Relaxed structures: La2Y2Si3

In La2Y2Si3, every Y atom was replaced by Sc or Tb. Each began in the structure of La2Y2Si3, and the atoms and the lattice relaxed within its symmetry.

La2Sc2Si3 (P-6m2), held on the lattice of La2Y2Si3, relaxed in PBEsol (VASP):
{"group": "P-6m2", "cell": {"a": 4.719, "c": 11.049}, "sites": [["La", "2i", "2/3", "1/3", 0.2274], ["Sc", "1a", 0, 0, 0], ["Sc", "1d", "1/3", "2/3", 0.5], ["Si", "1f", "2/3", "1/3", 0.5], ["Si", "2h", "1/3", "2/3", 0.1082]]}
